Relaxed structures from a DFT study of CH3CH2CH2C adsorbed on Ir(211)

They can include metastable forms and reference structures, such as a clean host or a free molecule. Learned potentials proposed many of the starting structures, and made any amorphous part.

A slab (C4H7Ir72), relaxed in rev-vdW-DF2 with the first 36 atoms held:
83
Lattice="10.5678 0 0 -2.1136 10.3543 0 0 0 27.5" pbc="T T F"
Ir 9.511 0.863 6
Ir 7.397 2.589 6
Ir 5.284 4.314 6
Ir 3.17 6.04 6
Ir 1.057 7.766 6
Ir -1.057 9.492 6
Ir 3.523 0 6.788
Ir 1.409 1.726 6.788
Ir -0.705 3.451 6.788
Ir 7.75 5.177 6.788
Ir 5.636 6.903 6.788
Ir 3.523 8.629 6.788
Ir 5.988 0.863 7.575
Ir 3.875 2.589 7.575
Ir 1.761 4.314 7.575
Ir -0.352 6.04 7.575
Ir 8.102 7.766 7.575
Ir 5.988 9.492 7.575
Ir 0 0 8.363
Ir 8.454 1.726 8.363
Ir 6.341 3.451 8.363
Ir 4.227 5.177 8.363
Ir 2.114 6.903 8.363
Ir 0 8.629 8.363
Ir 2.466 0.863 9.151
Ir 0.352 2.589 9.151
Ir 8.806 4.314 9.151
Ir 6.693 6.04 9.151
Ir 4.579 7.766 9.151
Ir 2.466 9.492 9.151
Ir 7.045 0 9.938
Ir 4.932 1.726 9.938
Ir 2.818 3.451 9.938
Ir 0.705 5.177 9.938
Ir -1.409 6.903 9.938
Ir 7.045 8.629 9.938
Ir 9.501 0.85 10.717
Ir 7.386 2.568 10.719
Ir 5.268 4.295 10.721
Ir 3.158 6.024 10.719
Ir 1.04 7.747 10.721
Ir -1.073 9.477 10.718
Ir 7.728 5.15 11.448
Ir 1.386 10.328 11.448
Ir 1.39 1.703 11.456
Ir 9.845 3.429 11.456
Ir 5.62 6.885 11.466
Ir 3.508 8.608 11.469
Ir 8.09 7.767 12.244
Ir 5.998 0.846 12.256
Ir 3.88 2.595 12.253
Ir 1.763 4.318 12.254
Ir -0.347 6.046 12.255
Ir 5.998 9.509 12.251
Ir 10.56 0.001 13.148
Ir 8.464 1.727 13.139
Ir 6.34 3.441 13.141
Ir -0.011 8.626 13.138
Ir 4.229 5.18 13.162
Ir 2.113 6.906 13.163
Ir 2.456 0.854 13.779
Ir 0.346 2.584 13.783
Ir 8.801 4.308 13.781
Ir 6.702 5.978 13.765
Ir 4.522 7.7 13.842
Ir 2.401 9.489 13.767
Ir 4.868 1.655 14.495
Ir 2.762 3.381 14.498
Ir 0.647 5.11 14.499
Ir 9.092 6.842 14.498
Ir 6.979 0.007 14.568
Ir 7.056 8.547 14.554
C 5.275 8.609 15.494
H 7.466 0.729 16.61
C 4.985 8.321 16.939
H 3.892 8.365 17.102
H 5.305 7.288 17.16
C 7.323 0.393 17.677
H 6.787 9.265 17.672
H 6.251 0.494 17.901
C 5.702 9.32 17.864
H 7.887 1.117 18.283
H 5.543 9.005 18.908

A slab (C4H7Ir72), relaxed in rev-vdW-DF2 with the first 36 atoms held:
83
Lattice="10.5678 0 0 -2.1136 10.3543 0 0 0 27.5" pbc="T T F"
Ir 9.511 0.863 6
Ir 7.397 2.589 6
Ir 5.284 4.314 6
Ir 3.17 6.04 6
Ir 1.057 7.766 6
Ir -1.057 9.492 6
Ir 3.523 0 6.788
Ir 1.409 1.726 6.788
Ir -0.705 3.451 6.788
Ir 7.75 5.177 6.788
Ir 5.636 6.903 6.788
Ir 3.523 8.629 6.788
Ir 5.988 0.863 7.575
Ir 3.875 2.589 7.575
Ir 1.761 4.314 7.575
Ir -0.352 6.04 7.575
Ir 8.102 7.766 7.575
Ir 5.988 9.492 7.575
Ir 0 0 8.363
Ir 8.454 1.726 8.363
Ir 6.341 3.451 8.363
Ir 4.227 5.177 8.363
Ir 2.114 6.903 8.363
Ir 0 8.629 8.363
Ir 2.466 0.863 9.151
Ir 0.352 2.589 9.151
Ir 8.806 4.314 9.151
Ir 6.693 6.04 9.151
Ir 4.579 7.766 9.151
Ir 2.466 9.492 9.151
Ir 7.045 0 9.938
Ir 4.932 1.726 9.938
Ir 2.818 3.451 9.938
Ir 0.705 5.177 9.938
Ir -1.409 6.903 9.938
Ir 7.045 8.629 9.938
Ir 9.498 0.847 10.72
Ir 7.38 2.57 10.721
Ir 5.267 4.3 10.719
Ir 3.16 6.027 10.719
Ir 1.046 7.746 10.719
Ir -1.071 9.471 10.721
Ir 7.727 5.151 11.448
Ir 1.388 10.327 11.448
Ir 1.392 1.707 11.466
Ir 9.848 3.431 11.466
Ir 5.617 6.88 11.457
Ir 3.504 8.605 11.457
Ir 3.862 2.591 12.247
Ir 1.774 4.33 12.248
Ir -0.347 6.028 12.248
Ir 5.993 0.869 12.256
Ir 8.107 7.771 12.255
Ir 5.991 9.494 12.256
Ir 6.331 3.449 13.14
Ir 4.22 5.18 13.148
Ir 2.117 6.896 13.148
Ir -0.001 8.618 13.141
Ir 0.002 0.003 13.158
Ir 8.456 1.728 13.161
Ir 2.476 0.801 13.765
Ir 0.3 2.527 13.835
Ir 8.745 4.311 13.766
Ir 6.687 6.032 13.781
Ir 4.574 7.759 13.784
Ir 2.46 9.484 13.782
Ir 4.865 1.664 14.499
Ir 9.112 6.825 14.499
Ir 6.991 8.558 14.5
Ir 4.874 10.286 14.5
Ir 2.818 3.37 14.558
Ir 0.626 5.158 14.561
C 1.049 3.436 15.521
H 0.135 1.001 16.511
H 1.84 1.187 16.932
C 0.721 3.04 16.928
C 0.823 1.528 17.195
H -0.305 3.385 17.156
H 1.398 3.588 17.61
C 0.5 1.179 18.644
H 0.574 0.096 18.811
H 10.046 1.491 18.909
H 1.194 1.675 19.34

A slab (C4H7Ir72), relaxed in rev-vdW-DF2 with the first 36 atoms held:
83
Lattice="10.5678 0 0 -2.1136 10.3543 0 0 0 27.5" pbc="T T F"
Ir 9.511 0.863 6
Ir 7.397 2.589 6
Ir 5.284 4.314 6
Ir 3.17 6.04 6
Ir 1.057 7.766 6
Ir -1.057 9.492 6
Ir 3.523 0 6.788
Ir 1.409 1.726 6.788
Ir -0.705 3.451 6.788
Ir 7.75 5.177 6.788
Ir 5.636 6.903 6.788
Ir 3.523 8.629 6.788
Ir 5.988 0.863 7.575
Ir 3.875 2.589 7.575
Ir 1.761 4.314 7.575
Ir -0.352 6.04 7.575
Ir 8.102 7.766 7.575
Ir 5.988 9.492 7.575
Ir 0 0 8.363
Ir 8.454 1.726 8.363
Ir 6.341 3.451 8.363
Ir 4.227 5.177 8.363
Ir 2.114 6.903 8.363
Ir 0 8.629 8.363
Ir 2.466 0.863 9.151
Ir 0.352 2.589 9.151
Ir 8.806 4.314 9.151
Ir 6.693 6.04 9.151
Ir 4.579 7.766 9.151
Ir 2.466 9.492 9.151
Ir 7.045 0 9.938
Ir 4.932 1.726 9.938
Ir 2.818 3.451 9.938
Ir 0.705 5.177 9.938
Ir -1.409 6.903 9.938
Ir 7.045 8.629 9.938
Ir 9.498 0.847 10.72
Ir 7.381 2.57 10.721
Ir 5.266 4.3 10.719
Ir 3.16 6.027 10.719
Ir 1.046 7.746 10.719
Ir -1.072 9.471 10.721
Ir 7.727 5.151 11.449
Ir 1.388 10.327 11.448
Ir 1.393 1.707 11.466
Ir 9.849 3.431 11.466
Ir 5.617 6.88 11.457
Ir 3.504 8.606 11.457
Ir 3.862 2.591 12.248
Ir 1.775 4.33 12.248
Ir -0.347 6.028 12.247
Ir 5.993 0.869 12.255
Ir 8.106 7.772 12.255
Ir 5.991 9.495 12.256
Ir 6.331 3.448 13.141
Ir 4.22 5.179 13.148
Ir 2.118 6.897 13.148
Ir -0.001 8.618 13.14
Ir 0.002 0.003 13.161
Ir 8.456 1.728 13.158
Ir 2.475 0.803 13.767
Ir 0.303 2.526 13.836
Ir 8.745 4.312 13.765
Ir 6.686 6.033 13.782
Ir 4.574 7.76 13.784
Ir 2.459 9.484 13.781
Ir 4.865 1.664 14.499
Ir 9.111 6.826 14.499
Ir 6.99 8.559 14.5
Ir 4.874 10.288 14.5
Ir 2.816 3.371 14.56
Ir 0.625 5.163 14.557
C 1.043 3.443 15.52
H 9.414 2.049 16.498
C 0.715 3.047 16.928
H 9.239 3.757 16.911
H 1.265 2.117 17.165
C 9.781 2.834 17.182
H 1.104 3.828 17.609
C 9.495 2.451 18.631
H 8.418 2.3 18.789
H 10.009 1.516 18.903
H 9.831 3.234 19.327

A slab (C4H7Ir72), relaxed in rev-vdW-DF2 with the first 36 atoms held:
83
Lattice="10.5678 0 0 -2.1136 10.3543 0 0 0 27.5" pbc="T T F"
Ir 9.511 0.863 6
Ir 7.397 2.589 6
Ir 5.284 4.314 6
Ir 3.17 6.04 6
Ir 1.057 7.766 6
Ir -1.057 9.492 6
Ir 3.523 0 6.788
Ir 1.409 1.726 6.788
Ir -0.705 3.451 6.788
Ir 7.75 5.177 6.788
Ir 5.636 6.903 6.788
Ir 3.523 8.629 6.788
Ir 5.988 0.863 7.575
Ir 3.875 2.589 7.575
Ir 1.761 4.314 7.575
Ir -0.352 6.04 7.575
Ir 8.102 7.766 7.575
Ir 5.988 9.492 7.575
Ir 0 0 8.363
Ir 8.454 1.726 8.363
Ir 6.341 3.451 8.363
Ir 4.227 5.177 8.363
Ir 2.114 6.903 8.363
Ir 0 8.629 8.363
Ir 2.466 0.863 9.151
Ir 0.352 2.589 9.151
Ir 8.806 4.314 9.151
Ir 6.693 6.04 9.151
Ir 4.579 7.766 9.151
Ir 2.466 9.492 9.151
Ir 7.045 0 9.938
Ir 4.932 1.726 9.938
Ir 2.818 3.451 9.938
Ir 0.705 5.177 9.938
Ir -1.409 6.903 9.938
Ir 7.045 8.629 9.938
Ir 9.496 0.843 10.717
Ir 7.386 2.57 10.714
Ir 5.268 4.296 10.719
Ir 3.155 6.025 10.715
Ir 1.041 7.746 10.718
Ir -1.073 9.472 10.721
Ir 1.388 1.704 11.458
Ir 9.846 3.423 11.458
Ir 7.729 5.146 11.463
Ir 5.611 6.877 11.463
Ir 3.499 8.606 11.458
Ir 1.392 10.329 11.458
Ir 5.994 0.874 12.253
Ir 3.877 2.59 12.255
Ir 1.77 4.323 12.252
Ir -0.344 6.044 12.26
Ir 8.106 7.77 12.256
Ir 5.99 9.5 12.26
Ir 8.449 1.724 13.137
Ir 6.346 3.448 13.119
Ir 4.223 5.182 13.125
Ir 2.112 6.898 13.138
Ir 0 0.004 13.157
Ir 0.003 8.629 13.156
Ir 2.433 0.823 13.759
Ir 0.341 2.575 13.779
Ir 8.802 4.304 13.783
Ir 6.689 6.035 13.783
Ir 4.57 7.758 13.783
Ir 2.455 9.479 13.778
Ir 0.658 5.093 14.5
Ir 9.106 6.828 14.501
Ir 6.983 8.562 14.501
Ir 4.86 10.29 14.5
Ir 4.883 1.685 14.597
Ir 2.787 3.397 14.594
C 4.114 2.885 15.9
H 7.033 2.757 16.295
H 5.7 4.933 16.49
C 7.013 3.364 17.215
H 7.902 4.013 17.195
C 4.44 3.343 17.272
C 5.738 4.192 17.308
H 3.596 3.934 17.665
H 4.562 2.46 17.926
H 7.107 2.679 18.073
H 5.726 4.763 18.249

A slab (C4H7Ir72), relaxed in rev-vdW-DF2 with the first 36 atoms held:
83
Lattice="10.5678 0 0 -2.1136 10.3543 0 0 0 27.5" pbc="T T F"
Ir 9.511 0.863 6
Ir 7.397 2.589 6
Ir 5.284 4.314 6
Ir 3.17 6.04 6
Ir 1.057 7.766 6
Ir -1.057 9.492 6
Ir 3.523 0 6.788
Ir 1.409 1.726 6.788
Ir -0.705 3.451 6.788
Ir 7.75 5.177 6.788
Ir 5.636 6.903 6.788
Ir 3.523 8.629 6.788
Ir 5.988 0.863 7.575
Ir 3.875 2.589 7.575
Ir 1.761 4.314 7.575
Ir -0.352 6.04 7.575
Ir 8.102 7.766 7.575
Ir 5.988 9.492 7.575
Ir 0 0 8.363
Ir 8.454 1.726 8.363
Ir 6.341 3.451 8.363
Ir 4.227 5.177 8.363
Ir 2.114 6.903 8.363
Ir 0 8.629 8.363
Ir 2.466 0.863 9.151
Ir 0.352 2.589 9.151
Ir 8.806 4.314 9.151
Ir 6.693 6.04 9.151
Ir 4.579 7.766 9.151
Ir 2.466 9.492 9.151
Ir 7.045 0 9.938
Ir 4.932 1.726 9.938
Ir 2.818 3.451 9.938
Ir 0.705 5.177 9.938
Ir -1.409 6.903 9.938
Ir 7.045 8.629 9.938
Ir 9.495 0.844 10.722
Ir 7.38 2.574 10.719
Ir 5.274 4.301 10.718
Ir 3.159 6.02 10.719
Ir 1.041 7.746 10.721
Ir -1.07 9.475 10.72
Ir 9.841 3.425 11.448
Ir 3.502 8.601 11.447
Ir 1.394 1.705 11.466
Ir 7.73 5.155 11.456
Ir 5.618 6.88 11.456
Ir 1.392 10.337 11.467
Ir 5.976 0.864 12.246
Ir 1.768 4.301 12.247
Ir 3.885 2.607 12.251
Ir -0.347 6.044 12.254
Ir 8.104 7.77 12.255
Ir 5.994 9.497 12.255
Ir 8.444 1.722 13.14
Ir 6.334 3.454 13.148
Ir 4.231 5.173 13.146
Ir 2.114 6.891 13.139
Ir 0.002 0.003 13.162
Ir 0.002 8.63 13.161
Ir 2.413 0.797 13.84
Ir 0.29 2.587 13.767
Ir 8.798 4.304 13.78
Ir 6.688 6.033 13.783
Ir 4.573 7.758 13.781
Ir 2.475 9.428 13.765
Ir 0.649 5.107 14.493
Ir 9.103 6.832 14.498
Ir 6.988 8.559 14.5
Ir 4.865 10.291 14.498
Ir 4.94 1.641 14.558
Ir 2.75 3.431 14.56
C 3.174 1.706 15.517
H 0.774 1.751 16.819
H 2.817 0.179 16.94
C 2.882 1.282 16.931
H 2.056 3.956 16.952
C 1.608 1.9 17.528
H 3.753 1.55 17.559
C 1.767 3.379 17.857
H 0.83 3.817 18.229
H 1.352 1.34 18.442
H 2.554 3.543 18.61
